Relaxed structures from a DFT study of WO2F2 adsorbed on Si-terminated tetragonal WSi2(112)

They can include metastable forms and reference structures, such as a clean host or a free molecule. Learned potentials proposed many of the starting structures, and made any amorphous part.

A slab (F2O2Si60W25), relaxed in rev-vdW-DF2 with the first 48 atoms held:
89
Lattice="12.8777 0 0 -3.2607 9.6582 0 0 0 25" pbc="T T F"
Si 3.079 3.092 6
Si 9.518 3.092 6
Si -0.154 6.311 6
Si 6.285 6.311 6
Si 3.051 9.531 6
Si 9.49 9.531 6
Si 5.51 2.3 6.67
Si 11.949 2.3 6.67
Si 2.276 5.519 6.67
Si 8.715 5.519 6.67
Si -0.957 8.739 6.67
Si 5.482 8.739 6.67
W 1.479 1.485 7.322
W 7.918 1.485 7.322
W 4.685 4.705 7.322
W 11.124 4.705 7.322
W 1.451 7.924 7.322
W 7.89 7.924 7.322
Si 3.887 0.671 7.973
Si 10.326 0.671 7.973
Si 0.654 3.89 7.973
Si 7.093 3.89 7.973
Si 3.86 7.109 7.973
Si 10.299 7.109 7.973
Si 3.085 3.098 8.643
Si 9.524 3.098 8.643
Si -0.148 6.317 8.643
Si 6.29 6.317 8.643
Si 3.057 9.537 8.643
Si 9.496 9.537 8.643
W 5.493 2.283 9.294
W 11.932 2.283 9.294
W 2.26 5.503 9.294
W 8.699 5.503 9.294
W -0.973 8.722 9.294
W 5.465 8.722 9.294
Si 1.462 1.468 9.946
Si 7.901 1.468 9.946
Si 4.668 4.688 9.946
Si 11.107 4.688 9.946
Si 1.435 7.907 9.946
Si 7.874 7.907 9.946
Si 3.893 0.676 10.616
Si 10.332 0.676 10.616
Si 0.66 3.896 10.616
Si 7.099 3.896 10.616
Si 3.866 7.115 10.616
Si 10.304 7.115 10.616
W 3.076 3.074 11.264
W 9.516 3.089 11.274
W -0.159 6.313 11.273
W 6.284 6.309 11.276
W 3.043 9.533 11.276
W 9.489 9.528 11.281
Si 5.484 2.321 11.91
Si 11.945 2.294 11.882
Si 2.288 5.507 11.882
Si 8.711 5.517 11.873
Si -0.955 8.724 11.876
Si 5.471 8.731 11.879
Si 7.931 1.481 12.659
Si 11.1 4.683 12.749
Si 7.871 7.888 12.734
Si 1.439 1.476 12.755
Si 4.665 4.661 12.829
Si 1.411 7.893 12.773
W 10.34 0.708 13.187
W 0.674 3.917 13.167
W 7.141 3.921 13.187
W 3.895 7.137 13.179
W 10.325 7.132 13.183
W 3.908 0.708 13.273
Si 3.108 9.475 13.841
Si 3.054 3.149 13.868
Si 9.492 3.073 13.895
Si -0.185 6.315 13.893
Si 6.278 6.254 13.896
Si 9.417 9.548 13.878
Si 11.901 2.48 14.403
Si 8.809 5.539 14.363
Si 2.221 5.679 14.401
Si 5.721 8.616 14.393
Si 5.973 2.126 14.547
Si -1.179 8.921 14.479
W 3.894 0.749 15.813
O 5.428 1.903 16.127
O -0.871 9.19 16.097
F 1.725 8.987 16.402
F 2.775 2.113 16.487

A slab (F2O2Si60W25), relaxed in rev-vdW-DF2 with the first 48 atoms held:
89
Lattice="12.8777 0 0 -3.2607 9.6582 0 0 0 25" pbc="T T F"
Si 3.079 3.092 6
Si 9.518 3.092 6
Si -0.154 6.311 6
Si 6.285 6.311 6
Si 3.051 9.531 6
Si 9.49 9.531 6
Si 5.51 2.3 6.67
Si 11.949 2.3 6.67
Si 2.276 5.519 6.67
Si 8.715 5.519 6.67
Si -0.957 8.739 6.67
Si 5.482 8.739 6.67
W 1.479 1.485 7.322
W 7.918 1.485 7.322
W 4.685 4.705 7.322
W 11.124 4.705 7.322
W 1.451 7.924 7.322
W 7.89 7.924 7.322
Si 3.887 0.671 7.973
Si 10.326 0.671 7.973
Si 0.654 3.89 7.973
Si 7.093 3.89 7.973
Si 3.86 7.109 7.973
Si 10.299 7.109 7.973
Si 3.085 3.098 8.643
Si 9.524 3.098 8.643
Si -0.148 6.317 8.643
Si 6.29 6.317 8.643
Si 3.057 9.537 8.643
Si 9.496 9.537 8.643
W 5.493 2.283 9.294
W 11.932 2.283 9.294
W 2.26 5.503 9.294
W 8.699 5.503 9.294
W -0.973 8.722 9.294
W 5.465 8.722 9.294
Si 1.462 1.468 9.946
Si 7.901 1.468 9.946
Si 4.668 4.688 9.946
Si 11.107 4.688 9.946
Si 1.435 7.907 9.946
Si 7.874 7.907 9.946
Si 3.893 0.676 10.616
Si 10.332 0.676 10.616
Si 0.66 3.896 10.616
Si 7.099 3.896 10.616
Si 3.866 7.115 10.616
Si 10.304 7.115 10.616
W 3.081 3.1 11.297
W 9.507 3.082 11.277
W -0.159 6.303 11.267
W 6.279 6.31 11.301
W 3.052 9.51 11.284
W 9.491 9.522 11.269
Si 5.496 2.282 11.887
Si 11.945 2.3 11.866
Si 2.264 5.515 11.869
Si 8.715 5.506 11.878
Si -0.966 8.738 11.881
Si 5.445 8.75 11.887
Si 7.931 1.414 12.729
Si 11.108 4.66 12.746
Si 1.437 7.887 12.684
Si 7.927 7.911 12.658
Si 1.465 1.444 12.763
Si 4.682 4.655 12.757
W 3.908 0.68 13.184
W 10.376 0.702 13.164
W 0.665 3.919 13.164
W 7.139 3.924 13.185
W 10.323 7.139 13.183
W 3.904 7.134 13.298
Si 3.11 2.997 13.923
Si 9.523 3.003 13.897
Si 6.344 6.231 13.896
Si -0.153 6.256 13.879
Si 9.501 9.476 13.894
Si 5.948 2.063 14.33
Si -0.712 2.204 14.345
Si 2.798 9.348 14.25
Si 2.433 5.265 14.43
Si 9.023 5.354 14.37
Si -0.697 8.592 14.382
Si 5.962 8.568 14.408
W 3.641 7.23 15.798
O 2.688 8.819 15.945
O 2.414 5.824 16.045
F 5.42 8.644 16.045
F 4.974 6.303 16.764

A slab (F2O2Si60W25), relaxed in rev-vdW-DF2 with the first 48 atoms held:
89
Lattice="12.8777 0 0 -3.2607 9.6582 0 0 0 25" pbc="T T F"
Si 3.079 3.092 6
Si 9.518 3.092 6
Si -0.154 6.311 6
Si 6.285 6.311 6
Si 3.051 9.531 6
Si 9.49 9.531 6
Si 5.51 2.3 6.67
Si 11.949 2.3 6.67
Si 2.276 5.519 6.67
Si 8.715 5.519 6.67
Si -0.957 8.739 6.67
Si 5.482 8.739 6.67
W 1.479 1.485 7.322
W 7.918 1.485 7.322
W 4.685 4.705 7.322
W 11.124 4.705 7.322
W 1.451 7.924 7.322
W 7.89 7.924 7.322
Si 3.887 0.671 7.973
Si 10.326 0.671 7.973
Si 0.654 3.89 7.973
Si 7.093 3.89 7.973
Si 3.86 7.109 7.973
Si 10.299 7.109 7.973
Si 3.085 3.098 8.643
Si 9.524 3.098 8.643
Si -0.148 6.317 8.643
Si 6.29 6.317 8.643
Si 3.057 9.537 8.643
Si 9.496 9.537 8.643
W 5.493 2.283 9.294
W 11.932 2.283 9.294
W 2.26 5.503 9.294
W 8.699 5.503 9.294
W -0.973 8.722 9.294
W 5.465 8.722 9.294
Si 1.462 1.468 9.946
Si 7.901 1.468 9.946
Si 4.668 4.688 9.946
Si 11.107 4.688 9.946
Si 1.435 7.907 9.946
Si 7.874 7.907 9.946
Si 3.893 0.676 10.616
Si 10.332 0.676 10.616
Si 0.66 3.896 10.616
Si 7.099 3.896 10.616
Si 3.866 7.115 10.616
Si 10.304 7.115 10.616
W 3.077 3.086 11.273
W 9.501 3.091 11.301
W -0.152 6.301 11.269
W 6.287 6.294 11.268
W 3.051 9.536 11.281
W 9.482 9.529 11.274
Si 5.496 2.301 11.867
Si 11.941 2.291 11.882
Si 2.269 5.516 11.88
Si 8.701 5.531 11.869
Si -0.959 8.738 11.866
Si 5.482 8.73 11.88
Si 1.459 1.444 12.744
Si 11.14 4.689 12.706
Si 7.909 1.438 12.757
Si 4.663 4.659 12.761
Si 1.434 7.879 12.762
Si 7.887 7.878 12.762
W 3.902 0.698 13.165
W 10.359 0.692 13.19
W 0.678 3.92 13.183
W 3.896 7.13 13.173
W 10.345 7.144 13.161
W 7.126 3.928 13.313
Si 3.07 3.034 13.892
Si 9.556 3.027 13.898
Si -0.145 6.262 13.898
Si 6.28 6.269 13.871
Si 3.074 9.438 13.883
Si 9.495 9.455 13.899
Si -0.761 8.656 14.348
Si 5.679 2.041 14.424
Si -0.66 2.163 14.38
Si 2.524 5.401 14.384
Si 9.111 5.391 14.413
Si 5.736 8.608 14.393
W 6.934 3.813 15.976
O 5.741 2.365 16.096
F 8.745 5.368 16.066
O 6.049 5.155 16.581
F 8.342 3.002 16.926

A slab (F2O2Si60W25), relaxed in rev-vdW-DF2 with the first 48 atoms held:
89
Lattice="12.8777 0 0 -3.2607 9.6582 0 0 0 25" pbc="T T F"
Si 3.079 3.092 6
Si 9.518 3.092 6
Si -0.154 6.311 6
Si 6.285 6.311 6
Si 3.051 9.531 6
Si 9.49 9.531 6
Si 5.51 2.3 6.67
Si 11.949 2.3 6.67
Si 2.276 5.519 6.67
Si 8.715 5.519 6.67
Si -0.957 8.739 6.67
Si 5.482 8.739 6.67
W 1.479 1.485 7.322
W 7.918 1.485 7.322
W 4.685 4.705 7.322
W 11.124 4.705 7.322
W 1.451 7.924 7.322
W 7.89 7.924 7.322
Si 3.887 0.671 7.973
Si 10.326 0.671 7.973
Si 0.654 3.89 7.973
Si 7.093 3.89 7.973
Si 3.86 7.109 7.973
Si 10.299 7.109 7.973
Si 3.085 3.098 8.643
Si 9.524 3.098 8.643
Si -0.148 6.317 8.643
Si 6.29 6.317 8.643
Si 3.057 9.537 8.643
Si 9.496 9.537 8.643
W 5.493 2.283 9.294
W 11.932 2.283 9.294
W 2.26 5.503 9.294
W 8.699 5.503 9.294
W -0.973 8.722 9.294
W 5.465 8.722 9.294
Si 1.462 1.468 9.946
Si 7.901 1.468 9.946
Si 4.668 4.688 9.946
Si 11.107 4.688 9.946
Si 1.435 7.907 9.946
Si 7.874 7.907 9.946
Si 3.893 0.676 10.616
Si 10.332 0.676 10.616
Si 0.66 3.896 10.616
Si 7.099 3.896 10.616
Si 3.866 7.115 10.616
Si 10.304 7.115 10.616
W 3.08 3.086 11.272
W 9.52 3.075 11.269
W -0.159 6.306 11.276
W 6.282 6.318 11.281
W 3.047 9.525 11.276
W 9.483 9.532 11.281
Si 5.502 2.299 11.881
Si 11.937 2.307 11.91
Si 2.27 5.518 11.873
Si 8.715 5.516 11.883
Si -0.964 8.729 11.881
Si 5.47 8.736 11.875
Si 1.503 1.482 12.671
Si 1.433 7.884 12.746
Si 7.882 1.447 12.756
Si 4.668 4.671 12.767
Si 11.12 4.662 12.766
Si 7.875 7.88 12.765
W 3.909 0.703 13.184
W 0.697 3.917 13.183
W 7.122 3.921 13.175
W 3.873 7.142 13.175
W 10.331 7.135 13.184
W 10.35 0.703 13.274
Si 9.506 3.092 13.847
Si 3.084 3.043 13.9
Si -0.154 6.233 13.902
Si 6.301 6.264 13.888
Si 3.042 9.494 13.891
Si 9.562 9.475 13.854
Si 5.71 2.224 14.393
Si 2.479 5.434 14.354
Si 8.922 5.437 14.41
Si -0.673 8.587 14.388
Si 5.583 8.568 14.482
Si -0.464 2.133 14.552
W 10.349 0.715 15.811
O 11.821 1.946 16.122
O 5.754 8.97 16.094
F 8.312 9.044 16.378
F 9.115 1.963 16.491
